Relaxed structures: Im-3m Na(110) on P63/mmc NiAs(10-11)

12 cells of Na(110) on 7 of NiAs(10-11), with [1-10] along [10-1-2]; the film is strained by +0.2% and −0.5% in the plane and +0.2% along its normal. The learned potential PET-MAD placed the film on the substrate, for up to three pairs of terminations. DFT then relaxed up to 6 Å on each side of the interface, with the rest of the substrate held and the rest of the film rigid, and the same atoms of each slab alone.

The interface (As70Na48Ni70), relaxed in r2SCAN+rVV10:
188
Lattice="0 11.7773 0 -12.5771 -5.8887 0 0 0 35.84" pbc="T T F"
Ni -10.78 -2.057 6.603
Ni -7.186 -2.057 6.603
Ni -8.983 3.831 6.603
Ni -5.389 3.831 6.603
Ni -1.796 3.831 6.603
Ni -3.593 9.72 6.603
Ni 0.001 9.72 6.603
As -12.575 -5.787 7.029
As -10.778 0.102 7.029
As -7.185 0.102 7.029
As -3.591 0.102 7.029
As -8.982 5.99 7.029
As -5.388 5.99 7.029
As -1.795 5.99 7.029
Ni -10.778 -4.389 7.548
Ni -12.575 1.499 7.548
Ni -8.982 1.499 7.548
Ni -5.388 1.499 7.548
Ni -1.795 1.499 7.548
Ni -7.185 7.388 7.548
Ni -3.591 7.388 7.548
As -8.984 -2.863 7.639
As -10.781 3.025 7.639
As -7.188 3.025 7.639
As -3.594 3.025 7.639
As -0.001 3.025 7.639
As -5.391 8.914 7.639
As -1.797 8.914 7.639
Ni -8.988 -0.666 8.706
Ni -5.395 -0.666 8.706
Ni -1.801 -0.666 8.706
Ni -10.785 5.223 8.706
Ni -7.191 5.223 8.706
Ni -3.598 5.223 8.706
Ni -0.004 5.223 8.706
As -10.779 -4.459 9.883
As -12.576 1.429 9.883
As -8.982 1.429 9.883
As -5.389 1.429 9.883
As -1.795 1.429 9.883
As -7.185 7.318 9.883
As -3.592 7.318 9.883
Ni -12.575 -2.805 10.04
Ni -8.981 -2.805 10.04
Ni -10.778 3.084 10.04
Ni -7.184 3.084 10.04
Ni -3.591 3.084 10.04
Ni -5.388 8.973 10.04
Ni -1.794 8.973 10.04
As -10.78 -1.189 10.237
As -7.187 -1.189 10.237
As -3.594 -1.189 10.237
As -8.984 4.699 10.237
As -5.39 4.699 10.237
As -1.797 4.699 10.237
As 0 10.588 10.237
Ni -10.78 0.955 11.356
Ni -7.187 0.955 11.356
Ni -3.594 0.955 11.356
Ni 0 0.955 11.356
Ni -8.984 6.843 11.356
Ni -5.39 6.843 11.356
Ni -1.797 6.843 11.356
As -8.984 -2.776 12.457
As -10.78 3.112 12.457
As -7.187 3.112 12.457
As -3.594 3.112 12.457
As 0 3.112 12.457
As -5.39 9.001 12.457
As -1.797 9.001 12.457
Ni -10.78 -1.167 12.677
Ni -7.187 -1.167 12.677
Ni -3.594 -1.167 12.677
Ni -8.984 4.721 12.677
Ni -5.39 4.721 12.677
Ni -1.797 4.721 12.677
Ni 0 10.61 12.677
As -8.984 0.442 12.898
As -5.39 0.442 12.898
As -1.797 0.442 12.898
As -10.78 6.331 12.898
As -7.187 6.331 12.898
As -3.594 6.331 12.898
As 0 6.331 12.898
Ni -10.774 -3.302 13.929
Ni -9.001 2.588 13.937
Ni -5.391 2.584 13.923
Ni -1.798 2.584 13.924
Ni -7.166 -3.296 13.955
Ni -3.592 8.474 13.975
Ni -0.019 8.479 13.965
As -10.78 -1.128 15.14
As -7.179 -1.137 15.15
As -8.989 4.754 15.142
As -5.383 4.766 15.14
As -1.8 4.767 15.142
As -3.592 -1.148 15.162
As -0.006 10.637 15.155
As -8.985 -3.739 15.397
Ni -12.561 0.502 15.387
Ni -8.957 0.51 15.384
Ni -5.375 0.513 15.405
Ni -1.802 0.511 15.406
As -10.78 2.131 15.434
As -7.186 2.162 15.369
As -3.594 2.17 15.367
As -0.002 2.164 15.367
Ni -10.797 6.404 15.396
Ni -7.21 6.394 15.376
Ni -3.596 6.391 15.409
As -5.393 7.996 15.483
As -1.796 7.993 15.498
Ni -9.009 -1.667 16.669
Ni -5.412 -1.682 16.693
Ni -10.764 4.217 16.675
Ni -7.165 4.22 16.66
Ni -3.59 4.213 16.68
Ni -0.02 4.214 16.667
Ni -1.792 10.095 16.7
Ni -9.014 -3.983 17.636
Ni -7.19 1.892 17.593
Ni -3.608 1.87 17.583
Ni -0.018 1.879 17.587
Ni -10.774 1.914 17.694
As -7.226 6.34 17.841
Ni -5.401 7.801 17.767
Ni -1.798 7.799 17.79
As -12.553 0.436 17.866
As -8.973 0.462 17.853
As -5.404 0.455 17.883
As -1.809 0.455 17.889
As -10.802 6.349 17.872
As -3.608 6.316 17.921
As -10.827 -2.489 18.144
As -8.942 3.44 18.142
As -7.252 -2.435 18.166
As -1.814 3.337 18.157
As -5.387 3.356 18.153
As -12.542 3.478 18.181
As -3.611 9.379 18.19
Na -5.756 5.296 20.145
Na -1.67 5.331 20.114
Na -5.639 -1.221 20.224
Na -10.353 4.765 20.239
Na -1.702 10.525 20.222
Na -9.77 -0.922 20.261
Na -12.345 -3.856 20.356
Na -7.612 1.998 20.366
Na -3.666 2.045 20.353
Na -8.203 7.698 20.405
Na -11.955 1.807 20.471
Na -3.735 7.804 20.556
Na -12.104 -0.925 23.301
Na -7.937 4.955 23.28
Na -3.726 4.984 23.322
Na -10.072 -3.88 23.438
Na -7.871 -0.92 23.353
Na -3.714 -0.936 23.378
Na -9.957 2.002 23.425
Na -12.152 4.96 23.377
Na -5.884 7.89 23.426
Na -1.597 7.889 23.446
Na -5.775 2.02 23.458
Na -1.654 2.021 23.461
Na -12.113 -3.857 26.41
Na -10.017 -0.913 26.41
Na -5.824 -0.913 26.41
Na -12.113 2.032 26.41
Na -7.921 2.032 26.41
Na -3.728 2.032 26.41
Na -10.017 4.976 26.41
Na -5.824 4.976 26.41
Na -1.632 4.976 26.41
Na -7.921 7.92 26.41
Na -3.728 7.92 26.41
Na -1.632 10.865 26.41
Na -10.017 -3.853 29.371
Na -12.113 -0.909 29.371
Na -7.92 -0.909 29.371
Na -3.728 -0.909 29.371
Na -10.017 2.036 29.371
Na -5.824 2.036 29.371
Na -1.632 2.036 29.371
Na -12.113 4.98 29.371
Na -7.92 4.98 29.371
Na -3.728 4.98 29.371
Na -5.824 7.924 29.371
Na -1.632 7.924 29.371

The strained slab of Im-3m Na(110) alone (Na48), relaxed in r2SCAN+rVV10:
48
Lattice="0 11.7773 0 -12.5771 -5.8887 0 0 0 22.4" pbc="T T F"
Na -12.178 -3.83 6.838
Na -5.798 -0.982 6.79
Na -9.984 -0.928 6.787
Na -7.859 2.048 6.841
Na -3.714 2.043 6.83
Na -10.079 4.937 6.804
Na -5.809 5.013 6.776
Na -1.644 5.045 6.773
Na -1.652 10.793 6.795
Na -12.075 1.961 6.895
Na -7.995 7.862 6.861
Na -3.765 7.865 6.942
Na -10.056 -3.856 9.73
Na -12.122 -0.912 9.68
Na -7.923 -0.904 9.695
Na -3.737 -0.909 9.716
Na -9.996 2.033 9.746
Na -5.819 2.038 9.738
Na -1.654 2.037 9.746
Na -12.137 4.987 9.711
Na -7.934 4.976 9.672
Na -3.743 4.973 9.688
Na -5.877 7.917 9.757
Na -1.621 7.914 9.766
Na -12.126 -3.84 12.665
Na -10.03 -0.896 12.665
Na -5.837 -0.896 12.665
Na -12.126 2.048 12.665
Na -7.933 2.048 12.665
Na -3.741 2.048 12.665
Na -10.03 4.993 12.665
Na -5.837 4.993 12.665
Na -1.645 4.993 12.665
Na -7.933 7.937 12.665
Na -3.741 7.937 12.665
Na -1.645 10.881 12.665
Na -10.029 -3.836 15.627
Na -12.126 -0.892 15.627
Na -7.933 -0.892 15.627
Na -3.741 -0.892 15.627
Na -10.029 2.052 15.627
Na -5.837 2.052 15.627
Na -1.645 2.052 15.627
Na -12.126 4.997 15.627
Na -7.933 4.997 15.627
Na -3.741 4.997 15.627
Na -5.837 7.941 15.627
Na -1.645 7.941 15.627

The interface (As70Na48Ni70), relaxed in r2SCAN+rVV10:
188
Lattice="0 11.7773 0 -12.5771 -5.8887 0 0 0 35.84" pbc="T T F"
As -10.782 0.065 6.698
As -7.189 0.065 6.698
As -3.595 0.065 6.698
As -0.002 0.065 6.698
As -8.985 5.954 6.698
As -5.392 5.954 6.698
As -1.799 5.954 6.698
As -8.985 -2.829 7.089
As -10.781 3.06 7.089
As -7.188 3.06 7.089
As -3.595 3.06 7.089
As -0.001 3.06 7.089
As -5.391 8.949 7.089
As -1.798 8.949 7.089
Ni -10.782 -4.292 7.15
Ni -8.986 1.597 7.15
Ni -5.392 1.597 7.15
Ni -1.799 1.597 7.15
Ni -7.189 7.486 7.15
Ni -3.595 7.486 7.15
Ni -0.002 7.486 7.15
Ni -8.987 -0.663 8.201
Ni -5.394 -0.663 8.201
Ni -1.8 -0.663 8.201
Ni -10.784 5.225 8.201
Ni -7.19 5.225 8.201
Ni -3.597 5.225 8.201
Ni -0.003 5.225 8.201
As -10.779 -4.453 9.409
As -8.983 1.436 9.409
As -5.389 1.436 9.409
As -1.796 1.436 9.409
As -7.186 7.325 9.409
As -3.592 7.325 9.409
As 0.001 7.325 9.409
Ni -8.983 -2.824 9.54
Ni -10.78 3.064 9.54
Ni -7.186 3.064 9.54
Ni -3.593 3.064 9.54
Ni 0.001 3.064 9.54
Ni -5.389 8.953 9.54
Ni -1.796 8.953 9.54
As -10.781 -1.17 9.702
As -7.187 -1.17 9.702
As -3.594 -1.17 9.702
As -8.984 4.718 9.702
As -5.391 4.718 9.702
As -1.797 4.718 9.702
As -0.001 10.607 9.702
Ni -10.782 0.958 10.917
Ni -7.189 0.958 10.917
Ni -3.595 0.958 10.917
Ni -0.002 0.958 10.917
Ni -8.985 6.847 10.917
Ni -5.392 6.847 10.917
Ni -1.799 6.847 10.917
As -8.984 -2.776 11.961
As -10.78 3.112 11.961
As -7.187 3.112 11.961
As -3.594 3.112 11.961
As 0 3.112 11.961
As -5.39 9.001 11.961
As -1.797 9.001 11.961
Ni -10.78 -1.167 12.181
Ni -7.187 -1.167 12.181
Ni -3.594 -1.167 12.181
Ni -8.984 4.721 12.181
Ni -5.39 4.721 12.181
Ni -1.797 4.721 12.181
Ni 0 10.61 12.181
As -8.984 0.442 12.401
As -5.39 0.442 12.401
As -1.797 0.442 12.401
As -10.78 6.331 12.401
As -7.187 6.331 12.401
As -3.594 6.331 12.401
As 0 6.331 12.401
Ni -10.791 -3.289 13.498
Ni -7.198 -3.296 13.478
Ni -12.567 2.602 13.501
Ni -8.975 2.595 13.495
Ni -5.394 2.609 13.513
Ni -1.806 2.596 13.495
Ni -3.584 8.48 13.475
As -7.189 -1.166 14.636
As -3.589 -1.17 14.637
As -10.778 -1.18 14.657
As -12.576 4.715 14.655
As -8.977 4.696 14.673
As -5.389 4.711 14.685
As -1.8 4.696 14.674
Ni -12.563 0.421 14.754
Ni -8.987 0.444 14.796
Ni -5.381 0.437 14.755
Ni -1.782 0.445 14.794
Ni -10.781 6.315 14.762
Ni -7.188 6.315 14.781
Ni -3.577 6.317 14.785
As -5.386 8.009 14.938
As -8.983 -3.79 14.998
As -10.768 2.121 15.028
As -7.187 2.121 15.046
As -3.59 2.123 15.043
As -0.007 2.128 15.028
As -1.793 7.987 14.998
Ni -8.974 -1.664 16.2
Ni -5.401 -1.648 16.21
Ni -1.819 10.117 16.2
Ni -12.575 -1.635 16.263
Ni -10.796 4.25 16.251
Ni -7.2 4.247 16.268
Ni -3.596 4.245 16.264
As -12.526 0.586 17.134
As -5.387 0.562 17.128
As -8.987 0.486 17.241
As -1.797 0.495 17.232
As -7.236 6.428 17.234
As -10.83 6.46 17.152
Ni -5.386 7.88 17.247
As -3.536 6.417 17.25
Ni -8.993 -3.828 17.38
Ni -7.198 2.042 17.444
Ni -3.589 2.047 17.444
Ni -10.761 2.073 17.434
Ni -0.017 2.069 17.43
Ni -1.79 7.952 17.379
As -3.642 9.301 17.847
As -7.143 -2.487 17.855
As -10.763 -2.404 17.898
As -0.022 9.377 17.898
As -8.977 3.437 17.976
As -1.807 3.437 17.973
As -5.395 3.357 18.114
Ni -5.392 5.538 18.063
Ni -7.137 -0.316 18.206
Ni -3.637 -0.309 18.216
Ni -9.072 5.607 18.197
Ni -1.685 5.607 18.199
Ni -10.817 -0.234 18.339
Ni -12.559 5.658 18.344
Na -10.464 -4.52 20.038
Na -0.292 7.254 20.036
Na -5.395 7.929 20.037
Na -8.705 -1.789 20.142
Na -5.399 1.086 20.118
Na -9.027 1.376 20.094
Na -1.77 1.371 20.095
Na -2.076 9.969 20.142
Na -12.453 -1.762 20.209
Na -10.907 4.144 20.203
Na -7.225 4.648 20.17
Na -3.556 4.65 20.164
Na -5.421 -1.531 23.047
Na -7.591 7.332 23.128
Na -3.243 7.331 23.139
Na -11.805 -4.484 23.274
Na -11.612 1.416 23.294
Na -3.339 1.385 23.344
Na -9.747 -1.551 23.396
Na -7.498 1.382 23.351
Na -9.522 4.364 23.396
Na -5.415 4.369 23.366
Na -1.306 4.363 23.397
Na -1.099 10.225 23.405
Na -9.611 -4.477 26.336
Na -11.707 -1.533 26.336
Na -7.514 -1.533 26.336
Na -3.322 -1.533 26.336
Na -9.611 1.412 26.336
Na -5.418 1.412 26.336
Na -1.226 1.412 26.336
Na -11.707 4.356 26.336
Na -7.514 4.356 26.336
Na -3.322 4.356 26.336
Na -5.418 7.3 26.336
Na -1.226 7.3 26.336
Na -11.707 -4.473 29.297
Na -9.61 -1.529 29.297
Na -5.418 -1.529 29.297
Na -11.707 1.416 29.297
Na -7.514 1.416 29.297
Na -3.322 1.416 29.297
Na -9.61 4.36 29.297
Na -5.418 4.36 29.297
Na -1.226 4.36 29.297
Na -7.514 7.304 29.297
Na -3.322 7.304 29.297
Na -1.226 10.249 29.297
